Relaxed surfaces of CaBeI4 (P21/c)

Miller indices refer to the conventional cell with roughly a = 8.2 Å, b = 7.6 Å, c = 15.1 Å, beta = 93.3°. A slab's termination, or an adsorbate's site, needn't be the most stable one. Unless it was free, the lattice is the bulk crystal's, which may come from another functional.

A (010) slab (8 Be, 8 Ca and 32 I atoms), relaxed in r2SCAN+rVV10:
48
Lattice="8.0663 0 0 -0.6635 14.7514 0 0 0 31.2797" pbc="T T F"
I 0.078 9.914 7.467
I 2.312 6.632 7.733
I 3.877 10.228 8.394
Be 1.915 8.87 8.586
I 6.279 6.146 9.123
Ca 6.375 9.273 9.881
Ca 1.083 5.747 10.322
I 1.234 8.672 11.035
I 6.952 12.164 11.202
I 5.507 0.727 11.279
Be 5.44 5.909 11.421
I 3.559 4.432 11.508
I 3.146 11.988 12.176
Be 5.089 13.343 12.333
I 5.125 8.041 12.416
I 7.299 4.771 12.675
I 1.571 1.092 12.872
Ca 0.651 12.823 13.745
Ca 6.705 1.869 13.824
I 5.796 13.628 14.703
I 0.08 9.923 14.915
I 2.242 6.638 15.025
Be 2.308 1.393 15.216
I 4.218 2.803 15.362
I 3.886 10.178 15.917
Be 1.976 8.769 16.064
I 1.911 14.014 16.255
I 0.412 2.547 16.364
I 6.128 6.253 16.577
Ca 0.983 5.447 17.534
Ca 6.373 9.245 17.456
I 1.239 8.467 18.408
I 6.967 12.147 18.604
I 5.457 0.665 18.864
Be 5.421 5.968 18.947
I 3.478 4.613 19.104
I 3.227 11.808 19.772
Be 5.109 13.285 19.859
I 5.176 8.103 20
I 7.284 4.788 20.077
I 1.565 1.296 20.245
Ca 0.751 13.122 20.957
Ca 6.707 1.897 21.399
I 5.948 13.521 22.156
Be 2.247 1.494 22.693
I 4.209 2.853 22.886
I 1.98 14.008 23.547
I 0.41 2.538 23.813

A (011) slab (8 Be, 8 Ca and 32 I atoms), relaxed in r2SCAN+rVV10:
48
Lattice="8.0663 0 0 -0.6635 16.5249 0 0 0 28.5455" pbc="T T F"
I 7.641 0.426 7.48
I 3.173 16.391 8.208
I 2.287 10.304 8.523
Be 5.827 0.984 8.945
I 5.497 3.39 9.027
I 6.264 9.335 9.636
I 0.116 13.341 9.787
Ca 1.322 0.01 9.955
Be 1.996 11.85 10.34
Ca 1.057 8.322 10.435
I 1.562 3.1 10.608
I 3.925 13.152 10.777
I 3.563 6.686 10.938
I 6.479 0.21 11.263
Be 5.455 8.008 11.552
Ca 6.694 3.245 11.789
Ca 6.4 11.695 11.808
I 7.297 6.411 12.088
I 1.278 10.618 12.408
Be 2.312 2.282 12.81
I 1.908 16.45 12.768
I 5.161 9.427 13.446
I 4.214 3.488 13.589
I 6.978 13.721 14.157
I 0.425 2.804 14.388
I 3.189 13.037 14.956
I 2.242 7.098 15.1
Be 5.091 14.243 15.736
I 5.495 0.075 15.777
I 6.125 5.907 16.138
I 0.106 10.114 16.458
Ca 1.002 4.83 16.737
Ca 0.709 13.28 16.756
Be 1.948 8.517 16.994
I 0.923 16.315 17.282
I 3.84 9.839 17.608
I 3.478 3.373 17.768
I 5.841 13.425 17.938
Ca 6.345 8.203 18.111
Be 5.407 4.675 18.205
Ca 6.081 16.515 18.591
I 7.287 3.184 18.759
I 1.139 7.19 18.91
I 1.906 13.135 19.519
Be 1.576 15.541 19.601
I 5.116 6.221 20.023
I 4.23 0.134 20.337
I -0.239 16.099 21.065

A (001) slab (4 Be, 4 Ca and 16 I atoms), relaxed in r2SCAN+rVV10:
24
Lattice="8.0663 0 0 0 7.4477 0 0 0 28.0412" pbc="T T F"
I 3.874 5.132 7.363
I 7.621 6.18 7.546
Ca 1.348 3.977 8.626
Be 5.836 5.095 8.773
I 6.557 2.741 9.196
I 2.548 1.344 9.597
I 5.485 6.168 10.902
I 1.588 4.706 11.585
Be 2.308 2.325 11.763
Ca 6.694 3.712 12.201
I 0.433 1.171 12.923
I 4.236 2.142 13.135
I 3.499 5.866 14.906
I 7.301 4.895 15.118
Ca 1.04 7.436 15.841
Be 5.426 6.049 16.278
I 6.147 0.982 16.457
I 2.25 2.444 17.139
I 5.187 5.068 18.444
I 1.178 6.465 18.846
Be 1.898 1.371 19.269
Ca 6.387 0.253 19.416
I 0.113 2.456 20.495
I 3.861 1.408 20.678

A (012) slab (12 Be, 12 Ca and 48 I atoms), relaxed in r2SCAN+rVV10 with the first 47 atoms held:
72
Lattice="8.0663 0 0 -0.6635 20.9637 0 0 0 33.9897" pbc="T T F"
I 6.475 1.2 12.253
I 1.591 4.092 12.482
I 2.245 11.755 12.751
I 6.143 10.381 13.541
I 2.577 0.396 13.618
Ca 1 9.141 13.646
Ca 6.735 3.975 13.722
I 6.966 18.303 13.977
I 3.493 7.405 14.062
Be 2.329 2.651 14.356
I 3.161 17.422 14.523
I 7.297 6.851 14.937
Be 5.406 8.494 14.964
Be 1.997 12.47 15.012
I 0.106 14.112 15.038
I 4.241 3.542 15.453
Be 5.074 18.313 15.62
I 3.91 13.559 15.914
I 0.437 2.661 15.998
Ca 6.403 11.823 16.33
Ca 0.668 16.989 16.254
I 1.259 10.582 16.435
I 4.826 20.567 16.357
I 5.158 9.209 17.225
I 5.812 16.871 17.494
I 0.928 19.764 17.723
I 2.245 6.463 17.991
I 6.143 5.089 18.781
Ca 1 3.849 18.886
I 1.913 16.068 18.859
Ca 6.072 19.647 18.962
I 6.966 13.011 19.218
I 3.493 2.113 19.303
Be 1.665 18.323 19.596
I 3.161 12.13 19.763
I 7.297 1.56 20.178
Be 5.406 3.202 20.204
Be 1.997 7.178 20.253
I 0.106 8.82 20.279
I 3.578 19.213 20.694
Be 5.074 13.021 20.861
I 3.91 8.267 21.154
I -0.226 18.333 21.239
Ca 0.668 11.697 21.495
Ca 6.403 6.531 21.571
I 4.826 15.275 21.598
I 1.259 5.291 21.676
I 2.349 16.815 7.624
I 6.335 15.537 8.295
I 7.656 2.56 8.741
I 3.638 12.554 8.707
Ca 1.13 14.296 8.824
I 3.838 1.832 9.263
I 7.382 11.958 9.586
Be 5.593 13.601 9.667
I 0.149 19.327 9.75
Be 2.04 17.732 9.817
Be 5.84 2.648 10.305
I 3.963 18.853 10.64
Ca 1.322 1.322 10.948
I 5.529 4.929 11.125
Ca 6.416 17.079 11.083
I 1.309 15.927 11.392
I 5.231 14.394 11.912
I 5.155 3.954 22.495
I 5.803 11.502 22.691
I 0.871 14.518 22.863
I 1.895 10.879 24.15
Ca 6.071 14.203 24.155
Be 1.555 13.184 24.849
I 3.534 14.134 25.852
I -0.233 13.321 26.467

A (10-2) slab (8 Be, 8 Ca and 32 I atoms), relaxed in r2SCAN+rVV10:
48
Lattice="7.4477 0 0 0 21.3752 0 0 0 25.5482" pbc="T T F"
I 1.051 8.961 7.513
I 2.673 19.648 7.513
I 6.063 5.801 8.056
I 5.108 16.489 8.056
Be 6.536 8.046 8.308
Be 4.636 18.733 8.308
I 1.382 2.338 8.608
I 2.342 13.026 8.608
I 5.059 9.492 9.348
I 6.112 20.179 9.348
Ca 3.48 0.418 9.609
Ca 0.244 11.105 9.609
Ca 0.144 4.421 10.444
Ca 3.58 15.108 10.444
I 2.569 6.27 10.546
I 1.155 16.958 10.546
I 4.943 2.795 11.125
I 6.229 13.482 11.125
I 1.639 9.859 11.987
I 2.085 20.546 11.987
Be 1.435 7.495 12.24
Be 2.289 18.183 12.24
I 6.536 6.75 12.388
I 4.636 17.438 12.388
I 0.912 2.95 13.16
I 2.812 13.637 13.16
Be 6.013 2.205 13.308
Be 5.158 12.892 13.308
I 5.362 10.529 13.561
I 5.809 21.217 13.561
I 2.505 6.905 14.424
I 1.219 17.593 14.424
I 4.879 3.43 15.002
I 6.292 14.117 15.002
Ca 7.303 5.279 15.105
Ca 3.868 15.967 15.105
Ca 3.968 9.282 15.94
Ca 7.204 19.97 15.94
I 2.388 0.208 16.2
I 1.335 10.896 16.2
I 6.065 7.362 16.94
I 5.106 18.05 16.94
Be 0.912 1.654 17.24
Be 2.812 12.342 17.24
I 1.384 3.899 17.492
I 2.339 14.587 17.492
I 6.396 0.739 18.036
I 4.775 11.427 18.036

A (11-1) slab (12 Be, 12 Ca and 48 I atoms), relaxed in r2SCAN+rVV10 with the first 30 atoms held:
72
Lattice="10.9788 0 0 5.439 15.5827 0 0 0 30.5421" pbc="T T F"
I 13.087 9.354 12.526
Be 3.025 7.154 12.612
I 10.264 2.046 12.69
Be 8.34 10.192 12.75
I 12.08 15.3 12.672
I 9.257 7.993 12.836
I 9.84 11.909 13.428
I 7.048 4.032 13.896
I 6.209 10.286 14.007
Ca 14.876 14.957 14.141
Ca 6.655 7.17 14.153
I 3.188 2.152 14.259
Be 9.217 3.062 14.691
I 3.636 6.728 15.005
I 6.764 14.265 14.98
I 13.656 12.382 15.538
I 10.528 4.845 15.563
Be 2.636 0.465 15.851
I 8.665 1.375 16.283
Ca 2.416 4.152 16.401
Ca 10.637 11.94 16.389
I 11.083 8.824 16.535
I 10.244 15.078 16.646
I 7.452 7.201 17.115
I 8.034 11.117 17.706
Be 8.951 8.917 17.793
I 1.589 1.481 17.852
I 5.212 3.809 17.87
Be 14.267 11.956 17.93
I 4.205 9.756 18.016
I 3.331 6.003 7.549
I 9.647 15.172 7.984
Be 13.578 8.092 8.149
I 1.256 2.268 8.24
I 4.11 9.864 8.155
I 11.359 8.3 8.735
I 8.391 0.306 9.117
Ca 11.695 5.163 9.079
Be 3.129 1.225 9.383
I 8.706 4.902 9.607
I 12.191 12.306 9.781
I 4.652 2.954 10.18
I 7.792 10.748 10.374
Ca 9.516 13.454 10.504
Be 13.295 14.224 10.695
Ca 7.543 2.505 11.079
Ca 4.718 10.164 11.185
I 2.204 0 11.269
I 5.165 7.052 11.36
I 15.408 13.268 11.588
I 12.556 5.392 11.992
I 15.715 13.717 18.55
I 12.863 5.842 18.954
I 12.127 12.058 19.182
I 9.649 3.527 19.273
Ca 12.574 8.946 19.357
Ca 4.31 1.022 19.463
Be 3.997 4.886 19.847
Ca 7.776 5.656 20.039
I 9.5 8.362 20.168
I 7.201 0.573 20.362
I 5.101 6.803 20.761
I 8.586 14.208 20.935
Be 8.724 2.302 21.159
I 3.462 3.221 21.425
Ca 5.597 13.946 21.463
I 5.933 10.81 21.807
I 10.597 1.259 22.302
I 13.182 9.246 22.387
Be 14.693 11.018 22.393
I 7.645 3.937 22.559
I 13.961 13.107 22.993

A (10-3) slab (12 Be, 12 Ca and 48 I atoms), relaxed in r2SCAN+rVV10 with the first 30 atoms held:
72
Lattice="7.4477 0 0 0 27.7763 0 0 0 30.292" pbc="T T F"
I 1.535 8.729 12.072
I 1.245 15.922 12.118
Ca 3.715 20.821 12.106
I 4.969 1.821 13.89
I 2.544 5.382 13.896
I 5.259 9.014 13.936
Ca 7.439 24.698 13.902
I 2.777 12.175 13.989
Be 2.328 16.832 14.038
Be 5.119 11.381 14.112
Ca 0.009 3.516 14.248
I 4.671 16.039 14.161
I 2.189 19.2 14.214
I 4.904 22.831 14.254
I 2.479 26.392 14.26
Ca 3.732 7.392 16.044
I 6.202 12.292 16.032
I 1.18 15.853 16.038
I 5.913 19.485 16.078
I 0.947 22.645 16.131
Be 1.396 27.303 16.18
Be 6.052 21.852 16.254
I 6.501 26.509 16.303
I 1.535 1.894 16.356
I 6.268 5.526 16.396
I 1.245 9.087 16.402
Ca 3.715 13.986 16.39
I 5.259 2.179 18.22
Ca 7.439 17.863 18.186
I 4.969 22.763 18.174
I 6.052 5.51 7.494
I 0.985 8.775 7.511
Be 6.528 7.676 8.195
I 2.418 12.475 9.504
I 5.064 8.825 9.556
I 5.244 15.899 9.594
I 2.873 19.143 9.644
Ca 7.236 3.807 9.832
I 4.945 1.848 9.891
I 2.369 5.446 9.952
Ca 0.215 10.493 10.003
Be 4.809 18.061 10.285
I 6.298 19.235 11.608
Ca 3.695 14.179 11.726
I 5.946 26.334 11.74
I 0.957 1.737 11.835
I 1.45 22.867 11.812
Be 6.006 0.934 11.9
Be 1.381 6.374 11.923
I 6.451 5.666 12.124
I 6.277 12.371 12.108
I 2.727 5.242 18.168
I 2.553 26.314 18.184
Be 5.105 4.534 18.369
Be 2.283 9.974 18.392
I 4.681 9.171 18.457
I 5.174 15.818 18.48
I 2.222 12.35 18.552
Ca 7.419 24.505 18.566
I 2.574 19.45 18.684
Be 1.086 20.624 20.007
Ca 3.938 0.415 20.289
I 6.093 5.461 20.34
I 1.221 9.06 20.401
Ca 3.513 7.101 20.46
I 6.596 19.541 20.648
I 1.34 2.082 20.736
I 1.52 22.785 20.698
I 6.142 26.21 20.788
Be 2.804 3.232 22.097
I 4.709 2.133 22.781
I 2.328 5.398 22.798
